Relaxed structures from a DFT study of hexafluoroacetylacetone (enol) adsorbed on hydroxylated α-Al2O3(0001), with 15.3 bridging OH per nm²

They can include metastable forms and reference structures, such as a clean host or a free molecule. Learned potentials proposed many of the starting structures, and made any amorphous part.

A slab (Al49C5F6H23O86), relaxed in r2SCAN+rVV10 with the first 35 atoms held:
169
Lattice="12.5758 0 0 -6.2879 10.891 0 0 0 28" pbc="T T F"
Al 0.001 0 5
Al 8.085 1.556 5
Al 3.594 3.112 5
Al -0.897 4.668 5
Al 7.187 6.224 5
Al 2.696 7.78 5
Al -1.796 9.335 5
O 11.002 0.59 5.137
O 1.299 1.069 5.137
O 3.871 1.453 5.137
O 6.511 2.146 5.137
O 9.383 2.625 5.137
O -0.621 3.009 5.137
O 2.019 3.702 5.137
O 4.892 4.181 5.137
O 7.464 4.565 5.137
O -2.472 5.258 5.137
O 0.401 5.737 5.137
O 2.972 6.121 5.137
O 5.612 6.814 5.137
O -4.091 7.293 5.137
O -1.519 7.677 5.137
O 1.121 8.369 5.137
O 3.994 8.848 5.137
O 6.565 9.233 5.137
O -3.37 9.925 5.137
O -0.498 10.404 5.137
O 2.074 10.789 5.137
Al 5.391 1.038 6.002
Al 0.899 2.594 6.002
Al 8.984 4.149 6.002
Al 4.492 5.705 6.002
Al 0.001 7.261 6.002
Al -4.49 8.817 6.002
Al 3.594 10.373 6.002
Al 2.696 0.522 6.278
Al 10.779 2.076 6.282
Al 6.29 3.631 6.28
Al 1.796 5.188 6.283
Al -2.695 6.74 6.282
Al 5.388 8.296 6.281
Al 0.9 9.854 6.28
O 4.275 0.067 7.277
O 6.793 0.56 7.276
O 9.602 0.93 7.277
O -0.212 1.622 7.281
O 2.297 2.114 7.28
O 5.111 2.491 7.273
O 7.872 3.175 7.281
O 10.383 3.672 7.28
O 0.612 4.045 7.28
O 3.377 4.734 7.277
O 5.89 5.226 7.276
O 8.697 5.601 7.28
O -1.119 6.291 7.287
O 1.394 6.782 7.279
O 4.206 7.155 7.278
O 6.969 7.845 7.282
O -3.095 8.34 7.282
O -0.287 8.711 7.279
O 2.48 9.398 7.28
O 4.997 9.888 7.279
O -4.777 10.266 7.278
Al 0 -0.001 8.136
Al 3.598 3.119 8.148
Al -1.796 9.338 8.142
Al 8.096 1.553 8.155
Al -0.899 4.666 8.162
Al 7.183 6.218 8.151
Al 2.692 7.774 8.156
Al 5.408 1.044 8.599
Al 0.895 2.6 8.616
Al 8.981 4.145 8.617
Al 4.482 5.705 8.616
Al -0.011 7.262 8.618
Al -4.496 8.809 8.605
Al 3.592 10.365 8.613
O 3.888 1.698 9.435
O 8.366 0.118 9.461
O 11.197 0.473 9.451
O 1.124 0.943 9.471
O 6.705 2.029 9.465
O 9.207 2.514 9.469
O -0.622 3.23 9.469
O 2.204 3.596 9.46
O 4.705 4.076 9.466
O 7.457 4.777 9.465
O -2.298 5.146 9.476
O 0.201 5.634 9.472
O 2.958 6.342 9.461
O 5.792 6.695 9.464
O 8.285 7.186 9.472
O -1.541 7.912 9.475
O 1.297 8.259 9.468
O 3.807 8.737 9.468
O 6.578 9.44 9.492
O -3.2 9.834 9.465
O -0.677 10.299 9.452
Al 2.75 0.579 10.324
Al 10.794 2.07 10.401
Al 6.287 3.605 10.4
Al 1.786 5.188 10.399
Al -2.717 6.746 10.396
Al 5.376 8.275 10.412
Al 0.909 9.855 10.394
Al 8.081 1.57 10.73
Al 3.571 3.152 10.73
Al -0.934 4.704 10.743
Al 7.142 6.195 10.718
Al 2.662 7.795 10.731
Al -1.787 9.376 10.702
Al 6.258 10.883 10.686
O 2.419 1.996 11.54
O 4.069 0.005 11.574
O 6.942 0.443 11.6
O 9.625 1.09 11.563
O -0.386 1.495 11.614
O 5.101 2.631 11.56
O 7.663 3.083 11.628
O -2.034 3.545 11.618
O 0.609 4.222 11.57
O 3.156 4.656 11.633
O 6.014 5.071 11.595
O 8.692 5.803 11.581
O -1.361 6.246 11.619
O 1.526 6.673 11.602
O 4.193 7.314 11.563
O -3.048 8.338 11.576
O -0.286 8.882 11.571
O 2.269 9.322 11.624
H -4.173 9.544 11.641
O 5.158 9.77 11.589
H 3.02 9.938 11.647
H 4.797 0.643 11.658
H 0.356 2.123 11.65
H 8.412 3.7 11.672
H 3.903 5.277 11.665
H -0.611 6.861 11.667
O 6.681 7.663 11.666
O -4.704 10.399 11.662
H 7.474 8.142 11.908
H 7.295 0.177 12.452
H 9.812 1.281 12.483
H 2.565 1.779 12.465
H 5.271 2.847 12.477
H -1.693 3.294 12.481
H 0.793 4.393 12.494
H 6.344 4.857 12.471
H 8.839 6.008 12.506
H 1.87 6.409 12.459
H 4.404 7.473 12.484
H -2.894 8.166 12.513
H -0.135 9.117 12.487
H 5.395 9.599 12.507
H -4.612 10.773 12.625
O 1.487 0.615 13.889
O -4.312 8.626 14.004
C 0.425 0.223 14.422
F 7.141 6.271 14.369
F 5.185 7.208 14.448
C 7.113 8.67 14.436
F 10.766 1.102 14.488
F -0.187 2.538 14.461
C 6.283 9.803 14.638
C -0.538 1.329 14.909
C 6.472 7.321 14.863
H 5.312 9.651 15.091
F -0.581 1.387 16.249
F 6.458 7.198 16.199

A slab (Al49C5F6H23O86), relaxed in r2SCAN+rVV10 with the first 35 atoms held:
169
Lattice="12.5758 0 0 -6.2879 10.891 0 0 0 28" pbc="T T F"
Al 0.001 0 5
Al 8.085 1.556 5
Al 3.594 3.112 5
Al -0.897 4.668 5
Al 7.187 6.224 5
Al 2.696 7.78 5
Al -1.796 9.335 5
O 11.002 0.59 5.137
O 1.299 1.069 5.137
O 3.871 1.453 5.137
O 6.511 2.146 5.137
O 9.383 2.625 5.137
O -0.621 3.009 5.137
O 2.019 3.702 5.137
O 4.892 4.181 5.137
O 7.464 4.565 5.137
O -2.472 5.258 5.137
O 0.401 5.737 5.137
O 2.972 6.121 5.137
O 5.612 6.814 5.137
O -4.091 7.293 5.137
O -1.519 7.677 5.137
O 1.121 8.369 5.137
O 3.994 8.848 5.137
O 6.565 9.233 5.137
O -3.37 9.925 5.137
O -0.498 10.404 5.137
O 2.074 10.789 5.137
Al 5.391 1.038 6.002
Al 0.899 2.594 6.002
Al 8.984 4.149 6.002
Al 4.492 5.705 6.002
Al 0.001 7.261 6.002
Al -4.49 8.817 6.002
Al 3.594 10.373 6.002
Al 2.695 0.52 6.281
Al 10.78 2.076 6.282
Al 6.289 3.631 6.28
Al 1.796 5.184 6.282
Al -2.694 6.741 6.282
Al 5.393 8.299 6.28
Al 0.897 9.856 6.279
O 4.273 0.066 7.278
O 6.788 0.559 7.277
O 9.595 0.929 7.279
O -0.216 1.621 7.279
O 2.297 2.116 7.276
O 5.104 2.49 7.278
O 7.867 3.177 7.278
O 10.383 3.671 7.278
O 0.615 4.046 7.279
O 3.378 4.734 7.28
O 5.891 5.228 7.278
O 8.701 5.6 7.279
O -1.112 6.29 7.282
O 1.399 6.786 7.282
O 4.211 7.159 7.279
O 6.971 7.843 7.281
O -3.092 8.337 7.277
O -0.28 8.714 7.285
O 2.48 9.399 7.279
O 4.991 9.891 7.28
O -4.775 10.266 7.278
Al 8.083 1.558 8.15
Al 2.7 7.779 8.131
Al 0.003 0 8.153
Al 3.589 3.111 8.154
Al -0.896 4.666 8.158
Al 7.192 6.221 8.154
Al -1.802 9.334 8.15
Al 5.379 1.05 8.605
Al 0.894 2.592 8.615
Al 8.984 4.148 8.615
Al 4.499 5.698 8.61
Al -0.002 7.261 8.618
Al -4.494 8.815 8.615
Al 3.597 10.377 8.607
O 8.353 0.098 9.461
O 11.191 0.475 9.459
O 1.115 0.96 9.462
O 3.865 1.677 9.463
O 6.697 2.028 9.463
O 9.197 2.511 9.457
O -0.622 3.234 9.466
O 2.202 3.589 9.466
O 4.708 4.072 9.465
O 7.463 4.787 9.463
O -2.286 5.145 9.469
O 0.218 5.633 9.47
O 2.969 6.336 9.451
O 5.798 6.701 9.468
O 8.302 7.186 9.468
O -1.518 7.903 9.465
O 1.321 8.276 9.485
O 3.803 8.745 9.486
O 6.563 9.453 9.465
O -3.188 9.809 9.47
O -0.701 10.306 9.454
Al 0.85 9.881 10.335
Al 2.693 0.515 10.397
Al 10.784 2.071 10.401
Al 6.294 3.625 10.392
Al 1.792 5.173 10.401
Al -2.689 6.739 10.395
Al 5.41 8.296 10.396
Al 12.555 0.022 10.723
Al 8.078 1.578 10.724
Al 3.574 3.128 10.725
Al -0.923 4.681 10.737
Al 7.17 6.239 10.728
Al 2.709 7.74 10.675
Al -1.821 9.351 10.732
O 9.62 1.088 11.522
O -0.245 8.903 11.55
O 6.966 0.426 11.591
H 4.812 0.611 11.648
O -0.419 1.539 11.619
O 2.44 2 11.603
O 5.115 2.649 11.568
O 7.661 3.092 11.622
O 10.519 3.553 11.602
O 0.623 4.225 11.577
O 3.167 4.651 11.62
O 6.04 5.109 11.609
O 8.711 5.768 11.568
O -1.318 6.21 11.626
O 1.553 6.698 11.588
H -0.558 6.815 11.648
O 4.226 7.319 11.564
O 6.766 7.764 11.628
O -2.935 8.222 11.616
O 5.128 9.781 11.607
O -4.774 10.431 11.57
O -2.219 10.876 11.623
H 0.335 2.151 11.66
H 8.421 3.698 11.661
H 3.921 5.262 11.662
H 7.516 8.381 11.666
O 2.389 9.344 11.667
H 3.141 9.994 11.665
H 6.415 4.832 12.448
H 7.215 0.265 12.506
H 9.733 1.142 12.48
H 2.789 1.735 12.457
H 5.281 2.892 12.478
H -1.75 3.257 12.463
H 0.797 4.433 12.496
H 8.885 5.988 12.483
H 1.827 6.451 12.475
H 4.417 7.491 12.487
H -2.574 7.946 12.462
H -0.109 9.028 12.492
H 5.503 9.526 12.455
H -4.633 10.667 12.487
H 2.042 9.211 12.633
O 1.444 8.711 13.89
O 9.273 0.228 14.004
F 6.088 10.343 14.435
F 2.131 6.044 14.492
C 3.714 10.393 14.681
F 11.47 1.381 14.848
C 2.303 8.39 14.756
C 11.374 0.083 15.111
C 3.456 9.071 15.121
C 2.017 7.035 15.422
H 4.135 8.616 15.827
F 0.77 6.986 15.896
F 2.854 6.727 16.418
F 5.331 10.79 16.418

A slab (Al49C5F6H23O86), relaxed in r2SCAN+rVV10 with the first 35 atoms held:
169
Lattice="12.5758 0 0 -6.2879 10.891 0 0 0 28" pbc="T T F"
Al 0.001 0 5
Al 8.085 1.556 5
Al 3.594 3.112 5
Al -0.897 4.668 5
Al 7.187 6.224 5
Al 2.696 7.78 5
Al -1.796 9.335 5
O 11.002 0.59 5.137
O 1.299 1.069 5.137
O 3.871 1.453 5.137
O 6.511 2.146 5.137
O 9.383 2.625 5.137
O -0.621 3.009 5.137
O 2.019 3.702 5.137
O 4.892 4.181 5.137
O 7.464 4.565 5.137
O -2.472 5.258 5.137
O 0.401 5.737 5.137
O 2.972 6.121 5.137
O 5.612 6.814 5.137
O -4.091 7.293 5.137
O -1.519 7.677 5.137
O 1.121 8.369 5.137
O 3.994 8.848 5.137
O 6.565 9.233 5.137
O -3.37 9.925 5.137
O -0.498 10.404 5.137
O 2.074 10.789 5.137
Al 5.391 1.038 6.002
Al 0.899 2.594 6.002
Al 8.984 4.149 6.002
Al 4.492 5.705 6.002
Al 0.001 7.261 6.002
Al -4.49 8.817 6.002
Al 3.594 10.373 6.002
Al 2.696 0.52 6.281
Al 10.78 2.075 6.28
Al 6.289 3.631 6.282
Al 1.798 5.187 6.281
Al -2.694 6.742 6.281
Al 5.39 8.298 6.281
Al 0.899 9.854 6.281
O 4.274 0.065 7.282
O 6.788 0.559 7.279
O 9.597 0.933 7.279
O -0.217 1.623 7.278
O 2.298 2.116 7.277
O 5.106 2.489 7.28
O 7.868 3.177 7.281
O 10.382 3.671 7.278
O 0.615 4.045 7.279
O 3.378 4.734 7.28
O 5.891 5.228 7.279
O 8.7 5.601 7.279
O -1.114 6.289 7.28
O 1.4 6.783 7.278
O 4.21 7.157 7.28
O 6.97 7.845 7.281
O -3.092 8.339 7.278
O -0.282 8.713 7.278
O 2.48 9.401 7.28
O 4.993 9.895 7.278
O -4.774 10.268 7.279
Al 0.002 0.002 8.146
Al -1.794 9.334 8.15
Al 8.085 1.555 8.152
Al 3.594 3.112 8.152
Al -0.897 4.666 8.151
Al 7.188 6.222 8.152
Al 2.698 7.778 8.152
Al 5.387 1.04 8.613
Al 0.897 2.597 8.611
Al 8.98 4.149 8.611
Al 4.492 5.707 8.614
Al 0.001 7.261 8.611
Al -4.494 8.819 8.61
Al 3.59 10.373 8.611
O 8.36 0.121 9.464
O 11.185 0.482 9.463
O 1.111 0.967 9.458
O 3.867 1.674 9.467
O 6.695 2.034 9.468
O 9.196 2.521 9.467
O -0.622 3.232 9.465
O 2.205 3.592 9.465
O 4.707 4.076 9.468
O 7.462 4.789 9.463
O -2.285 5.144 9.465
O 0.215 5.632 9.467
O 2.973 6.345 9.465
O 5.799 6.704 9.474
O 8.3 7.19 9.465
O -1.52 7.9 9.459
O 1.307 8.257 9.466
O 3.809 8.743 9.466
O 6.565 9.456 9.466
O -3.189 9.812 9.475
O -0.686 10.3 9.468
Al 2.693 0.518 10.388
Al 10.778 2.074 10.387
Al 6.29 3.631 10.391
Al 1.801 5.185 10.388
Al -2.691 6.739 10.376
Al 5.391 8.299 10.395
Al 0.901 9.851 10.388
Al 12.549 0.019 10.709
Al 8.06 1.575 10.724
Al 3.573 3.131 10.725
Al -0.917 4.687 10.722
Al 7.169 6.245 10.725
Al 2.677 7.8 10.724
Al -1.815 9.353 10.72
O 6.934 0.442 11.61
O 9.602 1.103 11.569
O -0.42 1.538 11.631
O 2.439 2.003 11.598
H 0.331 2.157 11.639
O 5.115 2.655 11.564
O 7.662 3.098 11.63
O -2.041 3.555 11.612
H 8.415 3.712 11.649
O 0.623 4.212 11.568
O 3.171 4.652 11.63
O 6.045 5.117 11.616
O 8.715 5.763 11.556
O -1.316 6.211 11.628
O 1.551 6.667 11.611
H -0.558 6.821 11.642
O 4.219 7.326 11.572
O 6.783 7.775 11.636
O -2.933 8.216 11.613
H 7.534 8.394 11.629
O -0.273 8.873 11.56
O 2.273 9.321 11.627
O 5.131 9.783 11.595
H 3.027 9.935 11.648
O -4.779 10.452 11.578
O -2.225 10.865 11.644
H 4.808 0.6 11.665
H 3.926 5.265 11.657
H 1.625 0.009 12.417
H 7.319 0.16 12.443
H -1.642 3.269 12.437
H 6.431 4.827 12.445
H 1.946 6.383 12.439
H -2.495 7.89 12.403
H 9.76 1.368 12.475
H 2.741 1.783 12.483
H 5.281 2.88 12.479
H 0.795 4.464 12.475
H 8.882 6.004 12.466
H 4.382 7.583 12.48
H -0.103 9.127 12.465
H 5.475 9.541 12.458
O 2.162 0.533 14.299
F 4.779 1.095 14.275
H -5.561 10.619 14.322
F 7.787 6.501 14.411
F 5.746 7.247 14.376
O 6.546 9.734 14.416
F -1.035 9.866 14.352
C -3.345 10.481 14.498
C -5.085 8.843 14.575
C -3.751 9.122 14.613
H -3.031 8.335 14.778
C -1.873 10.821 14.79
C 6.96 7.449 14.874
F 4.565 0.002 16.129
F 6.883 7.294 16.21

A slab (Al49C5F6H23O86), relaxed in r2SCAN+rVV10 with the first 35 atoms held:
169
Lattice="12.5758 0 0 -6.2879 10.891 0 0 0 28" pbc="T T F"
Al 0.001 0 5
Al 8.085 1.556 5
Al 3.594 3.112 5
Al -0.897 4.668 5
Al 7.187 6.224 5
Al 2.696 7.78 5
Al -1.796 9.335 5
O 11.002 0.59 5.137
O 1.299 1.069 5.137
O 3.871 1.453 5.137
O 6.511 2.146 5.137
O 9.383 2.625 5.137
O -0.621 3.009 5.137
O 2.019 3.702 5.137
O 4.892 4.181 5.137
O 7.464 4.565 5.137
O -2.472 5.258 5.137
O 0.401 5.737 5.137
O 2.972 6.121 5.137
O 5.612 6.814 5.137
O -4.091 7.293 5.137
O -1.519 7.677 5.137
O 1.121 8.369 5.137
O 3.994 8.848 5.137
O 6.565 9.233 5.137
O -3.37 9.925 5.137
O -0.498 10.404 5.137
O 2.074 10.789 5.137
Al 5.391 1.038 6.002
Al 0.899 2.594 6.002
Al 8.984 4.149 6.002
Al 4.492 5.705 6.002
Al 0.001 7.261 6.002
Al -4.49 8.817 6.002
Al 3.594 10.373 6.002
Al 2.696 0.518 6.281
Al 10.779 2.075 6.282
Al 6.29 3.631 6.281
Al 1.796 5.188 6.28
Al -2.693 6.743 6.281
Al 5.391 8.298 6.28
Al 0.899 9.854 6.282
O 4.273 0.069 7.284
O 6.787 0.559 7.28
O 9.598 0.932 7.281
O -0.216 1.619 7.281
O 2.296 2.115 7.282
O 5.105 2.488 7.281
O 7.87 3.175 7.282
O 10.385 3.669 7.28
O 0.614 4.043 7.279
O 3.377 4.732 7.278
O 5.893 5.226 7.277
O 8.703 5.598 7.279
O -1.116 6.29 7.277
O 1.399 6.784 7.275
O 4.211 7.157 7.276
O 6.972 7.843 7.281
O -3.093 8.34 7.277
O -0.285 8.715 7.278
O 2.48 9.401 7.28
O 4.992 9.893 7.278
O -4.776 10.269 7.28
Al 3.594 3.114 8.146
Al 6.286 10.887 8.149
Al 8.085 1.553 8.155
Al -0.898 4.671 8.154
Al 7.193 6.219 8.15
Al 2.696 7.778 8.15
Al -1.796 9.334 8.155
Al 5.385 1.039 8.615
Al 0.894 2.594 8.607
Al 8.988 4.146 8.615
Al 4.496 5.709 8.605
Al -0.004 7.27 8.611
Al -4.492 8.812 8.611
Al 3.586 10.37 8.613
O 0.21 5.631 9.45
O 2.976 6.351 9.445
O 8.358 0.119 9.469
O 11.183 0.47 9.47
O 1.104 0.965 9.474
O 3.859 1.686 9.475
O 6.692 2.035 9.471
O 9.2 2.516 9.47
O -0.616 3.217 9.472
O 2.199 3.597 9.471
O 4.711 4.077 9.46
O 7.47 4.784 9.463
O -2.279 5.136 9.472
O 5.804 6.695 9.463
O 8.307 7.183 9.466
O -1.525 7.903 9.459
O 1.308 8.266 9.462
O 3.811 8.742 9.468
O 6.561 9.446 9.463
O -3.191 9.817 9.465
O -0.692 10.303 9.471
Al 2.685 0.521 10.374
Al 10.783 2.066 10.393
Al 6.297 3.628 10.391
Al 1.795 5.22 10.362
Al -2.677 6.736 10.391
Al 5.392 8.274 10.391
Al 0.893 9.855 10.401
Al 8.065 1.573 10.728
Al 3.583 3.159 10.71
Al -0.889 4.668 10.733
Al 7.183 6.235 10.72
Al 2.681 7.812 10.723
Al -1.828 9.367 10.731
Al 6.248 10.867 10.718
O 4.038 0.016 11.622
O 6.926 0.453 11.602
O 9.606 1.095 11.573
O 2.387 2.072 11.623
O 5.098 2.664 11.579
O 7.663 3.095 11.631
O -2.015 3.541 11.613
O 0.657 4.333 11.629
O 3.184 4.688 11.605
O 6.048 5.11 11.597
H 3.936 5.306 11.614
O 8.723 5.763 11.574
O -1.292 6.21 11.614
O 1.521 6.699 11.553
H -0.532 6.818 11.596
O 4.215 7.304 11.557
O 6.773 7.753 11.627
O -2.943 8.224 11.609
H 7.532 8.359 11.643
O -0.287 8.899 11.556
O 2.269 9.321 11.643
O 5.132 9.745 11.61
O -4.767 10.45 11.556
H 4.801 0.62 11.654
O -0.441 1.481 11.656
H 0.398 1.955 11.679
H 8.408 3.718 11.659
H 3.015 9.944 11.668
H 1.087 3.495 11.825
H 6.405 4.846 12.447
H 1.799 6.259 12.357
H 5.505 9.462 12.448
H 7.256 0.168 12.456
H 9.766 1.358 12.479
H 2.77 1.78 12.455
H 5.258 2.937 12.482
H -1.643 3.291 12.461
H 8.877 6.034 12.479
H 4.365 7.499 12.482
H -2.565 7.958 12.45
H -0.099 8.96 12.493
H -4.565 10.598 12.478
F 4.594 5.296 14.181
H 1.927 7.722 14.248
F -1.684 4.866 14.335
F -2.315 6.944 14.342
O 0.253 7.727 14.278
O 2.756 7.18 14.411
C 0.039 6.53 14.484
F 3.168 3.721 14.631
C 1.059 5.536 14.604
C 2.358 5.942 14.593
H 0.812 4.495 14.728
C -1.402 6.085 14.802
C 3.503 4.989 14.885
F -1.531 6.043 16.144
F 3.826 5.073 16.19

A slab (Al49C5F6H23O86), relaxed in r2SCAN+rVV10 with the first 35 atoms held:
169
Lattice="12.5758 0 0 -6.2879 10.891 0 0 0 28" pbc="T T F"
Al 0.001 0 5
Al 8.085 1.556 5
Al 3.594 3.112 5
Al -0.897 4.668 5
Al 7.187 6.224 5
Al 2.696 7.78 5
Al -1.796 9.335 5
O 11.002 0.59 5.137
O 1.299 1.069 5.137
O 3.871 1.453 5.137
O 6.511 2.146 5.137
O 9.383 2.625 5.137
O -0.621 3.009 5.137
O 2.019 3.702 5.137
O 4.892 4.181 5.137
O 7.464 4.565 5.137
O -2.472 5.258 5.137
O 0.401 5.737 5.137
O 2.972 6.121 5.137
O 5.612 6.814 5.137
O -4.091 7.293 5.137
O -1.519 7.677 5.137
O 1.121 8.369 5.137
O 3.994 8.848 5.137
O 6.565 9.233 5.137
O -3.37 9.925 5.137
O -0.498 10.404 5.137
O 2.074 10.789 5.137
Al 5.391 1.038 6.002
Al 0.899 2.594 6.002
Al 8.984 4.149 6.002
Al 4.492 5.705 6.002
Al 0.001 7.261 6.002
Al -4.49 8.817 6.002
Al 3.594 10.373 6.002
Al 2.699 0.519 6.28
Al 10.778 2.076 6.278
Al 6.288 3.631 6.28
Al 1.798 5.188 6.282
Al -2.694 6.743 6.281
Al 5.39 8.296 6.282
Al 0.899 9.853 6.282
O 4.276 0.063 7.28
O 6.79 0.557 7.276
O 9.601 0.932 7.284
O -0.217 1.621 7.28
O 2.295 2.113 7.28
O 5.106 2.487 7.277
O 7.866 3.179 7.274
O 10.384 3.671 7.277
O 0.612 4.043 7.279
O 3.377 4.732 7.28
O 5.889 5.227 7.277
O 8.697 5.601 7.278
O -1.112 6.29 7.278
O 1.4 6.782 7.28
O 4.208 7.158 7.28
O 6.971 7.845 7.281
O -3.091 8.337 7.278
O -0.281 8.711 7.279
O 2.482 9.401 7.284
O 4.993 9.898 7.284
O -4.773 10.268 7.278
Al 0.008 0.001 8.135
Al 8.078 1.556 8.148
Al 3.597 3.11 8.153
Al -0.898 4.672 8.15
Al 7.183 6.221 8.156
Al 2.697 7.777 8.156
Al -1.791 9.332 8.155
Al 5.386 1.035 8.616
Al 0.904 2.596 8.605
Al 8.974 4.164 8.604
Al 4.489 5.702 8.615
Al 0.001 7.262 8.617
Al -4.484 8.807 8.611
Al 3.591 10.373 8.617
O 9.18 2.522 9.436
O 8.367 0.122 9.47
O 11.197 0.491 9.496
O 1.1 0.959 9.474
O 3.864 1.674 9.457
O 6.694 2.028 9.467
O -0.617 3.217 9.468
O 2.202 3.594 9.461
O 4.706 4.071 9.465
O 7.458 4.786 9.463
O -2.28 5.147 9.454
O 0.219 5.626 9.468
O 2.974 6.346 9.467
O 5.796 6.698 9.469
O 8.3 7.181 9.467
O -1.518 7.898 9.465
O 1.309 8.257 9.472
O 3.814 8.747 9.473
O 6.561 9.444 9.456
O -3.187 9.81 9.465
O -0.679 10.296 9.466
Al 10.732 2.103 10.321
Al 2.709 0.51 10.397
Al 6.286 3.622 10.398
Al 1.806 5.184 10.397
Al -2.69 6.737 10.395
Al 5.388 8.281 10.398
Al 0.902 9.853 10.4
Al 8.068 1.57 10.727
Al 3.573 3.125 10.724
Al -0.907 4.691 10.727
Al 7.168 6.236 10.73
Al 2.673 7.799 10.732
Al -1.814 9.355 10.729
Al 6.299 10.846 10.685
O -2.045 3.542 11.532
O 6.951 0.445 11.614
O 9.644 1.135 11.567
O 2.406 2.007 11.554
H 0.55 2.133 11.614
O 5.109 2.647 11.562
O 7.667 3.095 11.616
H 8.402 3.732 11.63
O 0.626 4.208 11.58
O 3.171 4.644 11.627
O 6.034 5.108 11.606
O 8.711 5.757 11.566
O -1.323 6.201 11.631
O 1.55 6.663 11.613
O 4.217 7.333 11.575
O 6.763 7.763 11.623
O -2.949 8.221 11.597
O -0.274 8.879 11.572
O 2.275 9.321 11.631
O 5.158 9.801 11.626
O -4.761 10.438 11.577
O -2.221 10.878 11.616
H 4.806 0.616 11.666
O -0.276 1.573 11.658
H 3.931 5.249 11.664
H -0.576 6.822 11.669
H 7.522 8.371 11.66
H 3.028 9.934 11.669
H 7.307 0.18 12.466
H 9.751 1.41 12.484
H 2.597 1.754 12.465
H 5.246 2.843 12.489
H 10.599 3.348 12.469
H 0.761 4.471 12.492
H 6.379 4.835 12.459
H 8.893 5.956 12.484
H 1.919 6.388 12.455
H 4.385 7.557 12.49
H -2.616 7.967 12.461
H -0.112 9.119 12.485
H 5.544 9.51 12.456
H -4.624 10.717 12.487
H -0.599 1.608 12.624
O 11.145 2.008 13.875
O 1.404 1.328 14.007
F 3.762 2.409 14.403
F 9.744 4.306 14.407
C 1.394 2.346 14.702
C -1.022 2.823 14.748
F 2.835 4.226 15.134
C 2.771 2.883 15.175
C 0.277 3.089 15.153
C 10.417 3.643 15.379
H 0.444 3.893 15.854
F 9.537 2.838 15.988
F -1.749 4.554 16.269
F 3.024 2.506 16.439
